Relaxed structures: IrAuS4

In IrAuS4, every Au atom was replaced by Cu, Ag, In or Hg. Each began in the structure of IrAuS4, and the atoms and the lattice relaxed within its symmetry.

IrAuS4 (P2/m), relaxed in r2SCAN:
{"group": "P2/m", "cell": {"a": 4.545, "b": 3.564, "c": 7.018, "beta": 91.57}, "sites": [["Au", "1a", 0, 0, 0], ["Ir", "1f", 0, 0.5, 0.5], ["S", "2m", 0.3109, 0, 0.4078], ["S", "2n", 0.197, 0.5, 0.8166]]}

IrAuS4 (P2/m), relaxed in r2SCAN+D3(BJ)-ATM+SOC:
{"group": "P2/m", "cell": {"a": 4.516, "b": 3.552, "c": 6.961, "beta": 91.74}, "sites": [["Au", "1a", 0, 0, 0], ["Ir", "1f", 0, 0.5, 0.5], ["S", "2m", 0.3112, 0, 0.406], ["S", "2n", 0.2026, 0.5, 0.8183]]}

IrAuS4 (P2/m), relaxed in PBE0:
{"group": "P2/m", "cell": {"a": 4.534, "b": 3.55, "c": 7.022, "beta": 91.14}, "sites": [["Au", "1a", 0, 0, 0], ["Ir", "1f", 0, 0.5, 0.5], ["S", "2m", 0.3126, 0, 0.4094], ["S", "2n", 0.1905, 0.5, 0.8161]]}

IrCuS4 (P2/m), relaxed in PBEsol:
{"group": "P2/m", "cell": {"a": 4.502, "b": 3.48, "c": 6.526, "beta": 91.84}, "sites": [["Cu", "1a", 0, 0, 0], ["Ir", "1f", 0, 0.5, 0.5], ["S", "2m", 0.3109, 0, 0.3956], ["S", "2n", 0.2002, 0.5, 0.8358]]}

IrCuS4 (P2/m), relaxed in r2SCAN+D3(BJ)-ATM+SOC:
{"group": "P2/m", "cell": {"a": 4.576, "b": 3.47, "c": 6.603, "beta": 92.52}, "sites": [["Cu", "1a", 0, 0, 0], ["Ir", "1f", 0, 0.5, 0.5], ["S", "2m", 0.3116, 0, 0.3992], ["S", "2n", 0.196, 0.5, 0.8363]]}

IrCuS4 (P2/m), relaxed in PBE0:
{"group": "P2/m", "cell": {"a": 4.583, "b": 3.468, "c": 6.701, "beta": 91.8}, "sites": [["Cu", "1a", 0, 0, 0], ["Ir", "1f", 0, 0.5, 0.5], ["S", "2m", 0.3139, 0, 0.4036], ["S", "2n", 0.1829, 0.5, 0.8327]]}

IrAgS4 (P2/m), relaxed in PBEsol:
{"group": "P2/m", "cell": {"a": 4.429, "b": 3.581, "c": 6.86, "beta": 92.49}, "sites": [["Ag", "1a", 0, 0, 0], ["Ir", "1f", 0, 0.5, 0.5], ["S", "2m", 0.3061, 0, 0.4024], ["S", "2n", 0.2151, 0.5, 0.8178]]}

IrAgS4 (P2/m), relaxed in r2SCAN+D3(BJ)-ATM+SOC:
{"group": "P2/m", "cell": {"a": 4.497, "b": 3.577, "c": 6.929, "beta": 93.48}, "sites": [["Ag", "1a", 0, 0, 0], ["Ir", "1f", 0, 0.5, 0.5], ["S", "2m", 0.3061, 0, 0.4055], ["S", "2n", 0.213, 0.5, 0.8188]]}

IrAgS4 (P2/m), relaxed in PBE0:
{"group": "P2/m", "cell": {"a": 4.517, "b": 3.571, "c": 6.985, "beta": 92.6}, "sites": [["Ag", "1a", 0, 0, 0], ["Ir", "1f", 0, 0.5, 0.5], ["S", "2m", 0.3083, 0, 0.4089], ["S", "2n", 0.1993, 0.5, 0.817]]}

IrInS4 (P2/m), relaxed in PBEsol:
{"group": "P2/m", "cell": {"a": 4.437, "b": 3.634, "c": 7.098, "beta": 99.57}, "sites": [["In", "1a", 0, 0, 0], ["Ir", "1f", 0, 0.5, 0.5], ["S", "2m", 0.2808, 0, 0.4114], ["S", "2n", 0.2524, 0.5, 0.8213]]}

IrInS4 (P2/m), relaxed in r2SCAN+D3(BJ)-ATM+SOC:
{"group": "P2/m", "cell": {"a": 4.5, "b": 3.634, "c": 7.142, "beta": 99.15}, "sites": [["In", "1a", 0, 0, 0], ["Ir", "1f", 0, 0.5, 0.5], ["S", "2m", 0.2854, 0, 0.4133], ["S", "2n", 0.244, 0.5, 0.8213]]}

IrInS4 (P2/m), relaxed in PBE0:
{"group": "P2/m", "cell": {"a": 4.494, "b": 3.634, "c": 7.188, "beta": 98.91}, "sites": [["In", "1a", 0, 0, 0], ["Ir", "1f", 0, 0.5, 0.5], ["S", "2m", 0.2873, 0, 0.4156], ["S", "2n", 0.2348, 0.5, 0.8197]]}

IrHgS4 (P2/m), relaxed in r2SCAN+D3(BJ)-ATM+SOC:
{"group": "P2/m", "cell": {"a": 4.479, "b": 3.633, "c": 7.175, "beta": 96.43}, "sites": [["Hg", "1a", 0, 0, 0], ["Ir", "1f", 0, 0.5, 0.5], ["S", "2m", 0.2965, 0, 0.411], ["S", "2n", 0.2291, 0.5, 0.8107]]}

IrInS4 (P2/m), held on the lattice of IrAuS4, relaxed in r2SCAN:
{"group": "P2/m", "cell": {"a": 4.545, "b": 3.564, "c": 7.019, "beta": 91.58}, "sites": [["In", "1a", 0, 0, 0], ["Ir", "1f", 0, 0.5, 0.5], ["S", "2m", 0.3025, 0, 0.4094], ["S", "2n", 0.2368, 0.5, 0.8068]]}

IrInS4 (P2/m), held on the lattice of IrAuS4, relaxed in PBEsol:
{"group": "P2/m", "cell": {"a": 4.45, "b": 3.561, "c": 6.904, "beta": 90.99}, "sites": [["In", "1a", 0, 0, 0], ["Ir", "1f", 0, 0.5, 0.5], ["S", "2m", 0.301, 0, 0.405], ["S", "2n", 0.2507, 0.5, 0.8047]]}

IrInS4 (P2/m), held on the lattice of IrAuS4, relaxed in r2SCAN+D3(BJ)-ATM+SOC:
{"group": "P2/m", "cell": {"a": 4.517, "b": 3.553, "c": 6.961, "beta": 91.75}, "sites": [["In", "1a", 0, 0, 0], ["Ir", "1f", 0, 0.5, 0.5], ["S", "2m", 0.3023, 0, 0.4078], ["S", "2n", 0.2431, 0.5, 0.8082]]}

IrInS4 (P2/m), held on the lattice of IrAuS4, relaxed in PBE0:
{"group": "P2/m", "cell": {"a": 4.536, "b": 3.55, "c": 7.021, "beta": 91.18}, "sites": [["In", "1a", 0, 0, 0], ["Ir", "1f", 0, 0.5, 0.5], ["S", "2m", 0.3063, 0, 0.411], ["S", "2n", 0.23, 0.5, 0.8053]]}
